Relaxed crystal structures

Sr3CaMn2O8 (P4mm), relaxed in r2SCAN:
{"group": "P4mm", "cell": {"a": 3.757, "c": 12.337}, "sites": [["Sr", "1a", 0, 0, 0], ["Sr", "1a", 0, 0, 0.2919], ["Sr", "1b", 0.5, 0.5, 0.5062], ["Ca", "1b", 0.5, 0.5, 0.7916], ["Mn", "1a", 0, 0, 0.6536], ["Mn", "1b", 0.5, 0.5, 0.1448], ["O", "1a", 0, 0, 0.4954], ["O", "1a", 0, 0, 0.8064], ["O", "1b", 0.5, 0.5, 0.3027], ["O", "1b", 0.5, 0.5, 0.9856], ["O", "2c", 0.5, 0, 0.1457], ["O", "2c", 0.5, 0, 0.6556]]}

TiBO3 (R-3c), relaxed in r2SCAN:
{"group": "R-3c", "cell": {"a": 4.67, "c": 14.933}, "sites": [["Ti", "6b", 0, 0, 0], ["B", "6a", 0, 0, 0.25], ["O", "18e", 0.2951, 0, 0.25]]}
